Relaxed surfaces of Ca2MgZn2 (P4/mbm)

Miller indices refer to the conventional cell with roughly a = 7.5 Å, c = 4.5 Å. A slab's termination, or an adsorbate's site, needn't be the most stable one. Unless it was free, the lattice is the bulk crystal's, which may come from another functional.

A (001) slab (8 Ca, 4 Mg and 8 Zn atoms), relaxed in RPBE with the first 10 atoms held:
20
Lattice="7.8393 0 0 0 7.8393 0 0 0 21.6006" pbc="T T F"
Ca 2.533 1.386 6.37
Ca 6.453 2.533 6.37
Ca 1.386 5.306 6.37
Ca 5.306 6.453 6.37
Mg 0 0 8.454
Zn 4.866 0.947 8.454
Zn 0.947 2.973 8.454
Mg 3.92 3.92 8.454
Zn 6.893 4.866 8.454
Zn 2.973 6.893 8.454
Ca 2.543 1.377 10.647
Ca 6.463 2.543 10.647
Ca 1.377 5.296 10.647
Ca 5.296 6.463 10.647
Mg 0 0 12.725
Mg 3.92 3.92 12.725
Zn 4.879 0.96 12.836
Zn 0.96 2.96 12.836
Zn 6.88 4.879 12.836
Zn 2.96 6.88 12.836

A (001) slab with N added as an adsorbate (8 Ca, 4 Mg, 1 N and 8 Zn atoms), relaxed in RPBE with the first 10 atoms held:
21
Lattice="7.8393 0 0 0 7.8393 0 0 0 21.6006" pbc="T T F"
Zn 4.879 0.96 6.264
Zn 0.96 2.96 6.264
Zn 6.88 4.879 6.264
Zn 2.96 6.88 6.264
Mg 0 0 6.375
Mg 3.92 3.92 6.375
Ca 2.543 1.377 8.454
Ca 6.463 2.543 8.454
Ca 1.377 5.296 8.454
Ca 5.296 6.463 8.454
Mg 0 0 10.587
Zn 4.701 1.039 10.664
Zn 1.039 3.139 10.664
Mg 3.92 3.92 10.703
Zn 6.8 4.701 10.664
Zn 3.139 6.8 10.664
N 0 0 12.749
Ca 2.133 1.162 12.774
Ca 6.678 2.133 12.774
Ca 1.162 5.706 12.774
Ca 5.706 6.678 12.774

A (001) slab with N added as an adsorbate (8 Ca, 4 Mg, 1 N and 8 Zn atoms), relaxed in RPBE with the first 10 atoms held:
21
Lattice="7.8393 0 0 0 7.8393 0 0 0 21.6006" pbc="T T F"
Zn 4.879 0.96 6.264
Zn 0.96 2.96 6.264
Zn 6.88 4.879 6.264
Zn 2.96 6.88 6.264
Mg 0 0 6.375
Mg 3.92 3.92 6.375
Ca 2.543 1.377 8.454
Ca 6.463 2.543 8.454
Ca 1.377 5.296 8.454
Ca 5.296 6.463 8.454
Mg 0.003 0.09 10.544
Mg 3.83 3.917 10.544
Zn 0.961 2.958 10.566
Zn 4.892 0.941 10.663
Zn 6.898 4.861 10.677
Zn 2.978 6.867 10.663
Ca 2.545 1.375 12.688
N 6.901 4.858 12.721
Ca 6.431 2.697 12.831
Ca 1.223 5.327 12.831
Ca 5.347 6.412 12.85

A (001) slab (8 Ca, 4 Mg and 8 Zn atoms), relaxed in RPBE with the first 10 atoms held:
20
Lattice="7.8393 0 0 0 7.8393 0 0 0 21.6006" pbc="T T F"
Zn 4.879 0.96 6.264
Zn 0.96 2.96 6.264
Zn 6.88 4.879 6.264
Zn 2.96 6.88 6.264
Mg 0 0 6.375
Mg 3.92 3.92 6.375
Ca 2.543 1.377 8.454
Ca 6.463 2.543 8.454
Ca 1.377 5.296 8.454
Ca 5.296 6.463 8.454
Mg 0 0 10.598
Mg 3.92 3.92 10.607
Zn 4.864 0.952 10.661
Zn 0.952 2.976 10.661
Zn 6.887 4.864 10.661
Zn 2.976 6.887 10.661
Ca 2.53 1.383 12.741
Ca 6.457 2.53 12.741
Ca 1.383 5.31 12.741
Ca 5.31 6.457 12.741
